Relaxed structures: Fm-3m RbF(100) on P-43m Cu3TaSe4(100)

4 cells of RbF(100) on 2 of Cu3TaSe4(100), with [01-1] along [011]; the film is strained by +0.6% and +0.6% in the plane and +0.0% along its normal. The learned potential PET-MAD placed the film on the substrate, for up to three pairs of terminations. DFT then relaxed up to 6 Å on each side of the interface, with the rest of the substrate held and the rest of the film rigid, and the same atoms of each slab alone.

The interface (24 Cu, 28 F, 28 Rb, 32 Se and 8 Ta atoms), relaxed in r2SCAN+rVV10:
120
Lattice="5.6194 5.6194 0 -5.6194 5.6194 0 0 0 53.76" pbc="T T F"
Cu 2.8 2.812 6.506
Se 1.371 1.375 7.635
Se -1.388 4.231 7.598
Se 4.24 4.24 7.633
Se 1.387 7.006 7.594
Ta 2.807 8.429 8.931
Cu -0.005 2.867 9.032
Cu -2.756 5.614 9.028
Cu 2.743 5.622 9.03
Cu 0 8.363 9.029
Ta 2.806 2.809 9.081
Se 4.202 7.028 10.391
Se 1.407 9.823 10.394
Se 1.39 4.224 10.47
Se -1.399 7.009 10.467
Cu -2.81 2.81 11.829
Cu 2.81 2.81 11.829
Se 1.397 1.397 13.226
Se -1.397 4.222 13.226
Se 4.222 4.222 13.226
Se 1.397 7.017 13.226
Ta -2.81 2.81 14.638
Cu 0 2.81 14.638
Ta 2.81 2.81 14.638
Cu -2.81 5.619 14.638
Cu 2.81 5.619 14.638
Cu 0 8.429 14.638
Se -1.397 1.397 16.051
Se -4.222 4.222 16.051
Se 1.397 4.222 16.051
Se -1.397 7.017 16.051
Cu -2.81 2.81 17.448
Cu 2.81 2.81 17.448
Se 1.397 1.397 18.845
Se -1.397 4.222 18.845
Se 4.222 4.222 18.845
Se 1.397 7.017 18.845
Ta -2.81 2.81 20.258
Cu 0 2.81 20.258
Ta 2.81 2.81 20.258
Cu -2.81 5.619 20.258
Cu 2.81 5.619 20.258
Cu 0 8.429 20.258
Se -1.397 1.397 21.67
Se -4.222 4.222 21.67
Se 1.397 4.222 21.67
Se -1.397 7.017 21.67
Cu 2.807 8.426 23.042
Cu 2.805 2.806 23.087
Se -1.4 4.219 24.427
Se 1.391 7.011 24.421
Se 1.4 1.4 24.487
Se 4.209 4.209 24.489
Ta 2.804 8.423 25.828
Ta 2.804 2.804 25.937
Cu 0.001 2.85 25.852
Cu -2.768 5.621 25.853
Cu 2.752 5.605 25.85
Cu -0.014 8.372 25.851
Se 1.379 4.225 27.284
Se -1.395 7 27.285
Se 4.221 6.999 27.254
Se 1.38 9.841 27.255
Cu 2.786 8.404 28.471
Rb 0.077 2.77 30.436
Rb 2.766 5.466 30.436
Rb -2.847 5.695 30.439
Rb -0.153 8.384 30.437
F 2.768 8.386 30.358
F -0.045 5.573 30.604
F 5.576 5.576 30.574
F 2.77 2.769 30.676
F -0.076 2.757 33.243
F -2.868 5.551 33.244
F 2.754 5.589 33.245
F -0.038 8.379 33.245
Rb 2.754 2.763 33.338
Rb -0.056 5.569 33.286
Rb 5.562 5.568 33.273
Rb 2.753 8.377 33.255
Rb -0.058 2.745 36.066
Rb -2.868 5.555 36.066
F -0.058 5.555 36.066
Rb 2.752 5.555 36.066
F -2.868 8.365 36.066
Rb -0.058 8.365 36.066
F 2.752 8.365 36.066
F -0.058 11.174 36.066
F -0.058 2.745 38.86
F -2.868 5.555 38.86
Rb -0.058 5.555 38.86
F 2.752 5.555 38.86
Rb -2.868 8.365 38.86
F -0.058 8.365 38.86
Rb 2.752 8.365 38.86
Rb -0.058 11.174 38.86
Rb -0.058 2.745 41.655
Rb -2.868 5.555 41.655
F -0.058 5.555 41.655
Rb 2.752 5.555 41.655
F -2.868 8.365 41.655
Rb -0.058 8.365 41.655
F 2.752 8.365 41.655
F -0.058 11.174 41.655
Rb -0.048 5.563 44.447
Rb -2.858 8.373 44.447
Rb 2.762 8.373 44.447
Rb -0.048 11.183 44.447
F -0.06 2.748 44.477
F -2.869 5.558 44.477
F 2.75 5.558 44.477
F -0.06 8.367 44.477
Rb -0.059 2.745 47.248
Rb -2.868 5.555 47.248
F -0.06 5.553 47.196
Rb 2.751 5.555 47.248
F -2.869 8.363 47.196
Rb -0.059 8.365 47.248
F 2.75 8.363 47.196
F -0.06 11.173 47.196

The strained slab of Fm-3m RbF(100) alone (28 F and 28 Rb atoms), relaxed in r2SCAN+rVV10:
56
Lattice="5.6194 5.6194 0 -5.6194 5.6194 0 0 0 30.24" pbc="T T F"
Rb -0.062 2.738 6.731
Rb -2.872 5.547 6.731
Rb 2.748 5.547 6.731
Rb -0.062 8.357 6.731
F -0.063 5.547 6.784
F -2.873 8.357 6.784
F 2.747 8.357 6.784
F -0.063 11.166 6.784
F -0.063 2.738 9.508
F -2.873 5.548 9.508
Rb -0.061 5.547 9.538
F 2.747 5.548 9.508
Rb -2.871 8.357 9.538
F -0.063 8.357 9.508
Rb 2.749 8.357 9.538
Rb -0.061 11.167 9.538
Rb -0.06 2.737 12.327
Rb -2.87 5.547 12.327
F -0.06 5.547 12.327
Rb 2.749 5.547 12.327
F -2.87 8.356 12.327
Rb -0.06 8.356 12.327
F 2.749 8.356 12.327
F -0.06 11.166 12.327
F -0.06 2.737 15.122
F -2.87 5.547 15.122
Rb -0.06 5.547 15.122
F 2.749 5.547 15.122
Rb -2.87 8.356 15.122
F -0.06 8.356 15.122
Rb 2.749 8.356 15.122
Rb -0.06 11.166 15.122
Rb -0.06 2.737 17.916
Rb -2.87 5.547 17.916
F -0.06 5.547 17.916
Rb 2.749 5.547 17.916
F -2.87 8.356 17.916
Rb -0.06 8.356 17.916
F 2.749 8.356 17.916
F -0.06 11.166 17.916
F -0.062 2.74 20.738
F -2.872 5.549 20.738
F 2.748 5.549 20.738
Rb -0.051 5.555 20.708
Rb -2.86 8.365 20.708
F -0.062 8.359 20.738
Rb 2.759 8.365 20.708
Rb -0.051 11.174 20.708
Rb -0.061 2.737 23.509
Rb -2.871 5.547 23.509
F -0.062 5.545 23.457
Rb 2.749 5.547 23.509
F -2.872 8.355 23.457
Rb -0.061 8.357 23.509
F 2.748 8.355 23.457
F -0.062 11.164 23.457
